Relaxed structures: I4/mmm Hf3Te2(001) on Fm-3m Cu(100)

4 cells of Hf3Te2(001) on 9 of Cu(100), with [100] along [011]; the film is strained by +2.9% and +2.9% in the plane and −1.6% along its normal. The learned potential PET-MAD placed the film on the substrate, for up to three pairs of terminations. DFT then relaxed up to 6 Å on each side of the interface, with the rest of the substrate held and the rest of the film rigid, and the same atoms of each slab alone.

The interface (63 Cu, 24 Hf and 16 Te atoms), relaxed in r2SCAN+rVV10:
103
Lattice="7.5718 0 0 0 7.5718 0 0 0 40.96" pbc="T T F"
Cu 0 2.523 6.662
Cu 2.524 2.523 6.662
Cu 5.048 2.523 6.662
Cu 0 5.047 6.662
Cu 2.524 5.047 6.662
Cu 5.048 5.047 6.662
Cu 0 7.57 6.662
Cu 2.524 7.57 6.662
Cu 5.048 7.57 6.662
Cu 1.261 1.261 8.38
Cu 3.785 1.261 8.38
Cu 6.309 1.261 8.38
Cu 1.261 3.784 8.38
Cu 3.785 3.784 8.38
Cu 6.309 3.784 8.38
Cu 1.261 6.308 8.38
Cu 3.785 6.308 8.38
Cu 6.309 6.308 8.38
Cu 0.001 0.001 10.158
Cu 2.525 0.001 10.158
Cu 5.048 0.001 10.158
Cu 0.001 2.525 10.158
Cu 2.525 2.525 10.158
Cu 5.048 2.525 10.158
Cu 0.001 5.049 10.158
Cu 2.525 5.049 10.158
Cu 5.048 5.049 10.158
Cu 1.262 1.262 11.911
Cu 3.786 1.262 11.911
Cu 6.31 1.262 11.911
Cu 1.262 3.786 11.911
Cu 3.786 3.786 11.911
Cu 6.31 3.786 11.911
Cu 1.262 6.31 11.911
Cu 3.786 6.31 11.911
Cu 6.31 6.31 11.911
Cu 2.529 2.529 13.705
Cu 5.048 2.531 13.709
Cu 7.567 2.529 13.705
Cu 2.531 5.048 13.709
Cu 5.048 5.048 13.72
Cu 7.565 5.048 13.709
Cu 2.529 7.568 13.705
Cu 5.048 7.566 13.709
Cu 7.567 7.568 13.705
Cu 1.262 1.263 15.472
Cu 3.788 1.262 15.489
Cu 6.307 1.263 15.49
Cu 1.262 3.789 15.49
Cu 3.779 3.781 15.505
Cu 6.316 3.781 15.505
Cu 1.262 6.308 15.489
Cu 3.78 6.317 15.505
Cu 6.316 6.317 15.505
Cu 2.527 2.528 17.244
Cu 7.569 2.528 17.245
Cu 5.048 5.049 17.213
Cu 2.527 7.57 17.243
Cu 7.569 7.57 17.243
Cu 5.048 2.53 17.264
Cu 2.53 5.049 17.266
Cu 7.566 5.049 17.265
Cu 5.048 7.567 17.268
Te 1.257 1.284 19.592
Te 5.043 1.283 19.701
Te 1.257 5.068 19.701
Te 5.043 5.069 19.784
Hf 3.132 3.157 20.979
Hf 6.955 3.157 20.98
Hf 3.131 6.981 20.977
Hf 6.955 6.981 20.977
Hf 1.257 1.283 22.648
Hf 5.043 1.283 22.676
Hf 1.257 5.07 22.676
Hf 5.043 5.07 22.699
Hf 3.15 3.177 24.352
Hf 6.936 3.177 24.352
Hf 3.15 6.963 24.352
Hf 6.936 6.963 24.352
Te 1.258 1.284 25.643
Te 5.044 1.284 25.643
Te 1.258 5.07 25.643
Te 5.044 5.07 25.643
Te 3.15 3.176 28.702
Te 6.936 3.176 28.702
Te 3.15 6.961 28.702
Te 6.936 6.961 28.702
Hf 1.257 1.283 29.994
Hf 5.043 1.283 29.994
Hf 1.257 5.069 29.994
Hf 5.043 5.069 29.994
Hf 3.153 3.175 31.652
Hf 6.939 3.175 31.652
Hf 3.153 6.961 31.652
Hf 6.939 6.961 31.652
Hf 1.26 1.281 33.302
Hf 5.045 1.281 33.302
Hf 1.26 5.067 33.302
Hf 5.045 5.067 33.302
Te 3.157 3.174 34.598
Te 6.943 3.174 34.598
Te 3.157 6.96 34.598
Te 6.943 6.96 34.598

The strained slab of I4/mmm Hf3Te2(001) alone (24 Hf and 16 Te atoms), relaxed in r2SCAN+rVV10:
40
Lattice="7.5718 0 0 0 7.5718 0 0 0 28" pbc="T T F"
Te 1.255 1.296 6.521
Te 5.041 1.296 6.521
Te 1.255 5.082 6.521
Te 5.041 5.082 6.521
Hf 3.148 3.189 7.83
Hf 6.934 3.189 7.83
Hf 3.148 6.975 7.83
Hf 6.934 6.975 7.83
Hf 1.255 1.296 9.495
Hf 5.041 1.296 9.495
Hf 1.255 5.082 9.495
Hf 5.041 5.082 9.495
Hf 3.148 3.189 11.179
Hf 6.934 3.189 11.179
Hf 3.148 6.975 11.179
Hf 6.934 6.975 11.179
Te 1.255 1.296 12.471
Te 5.041 1.296 12.471
Te 1.255 5.082 12.471
Te 5.041 5.082 12.471
Te 3.147 3.188 15.529
Te 6.933 3.188 15.529
Te 3.147 6.974 15.529
Te 6.933 6.974 15.529
Hf 1.254 1.296 16.821
Hf 5.04 1.296 16.821
Hf 1.254 5.081 16.821
Hf 5.04 5.081 16.821
Hf 3.15 3.188 18.479
Hf 6.936 3.188 18.479
Hf 3.15 6.974 18.479
Hf 6.936 6.974 18.479
Hf 1.257 1.294 20.13
Hf 5.043 1.294 20.13
Hf 1.257 5.079 20.13
Hf 5.043 5.079 20.13
Te 3.155 3.187 21.425
Te 6.941 3.187 21.425
Te 3.155 6.972 21.425
Te 6.941 6.972 21.425
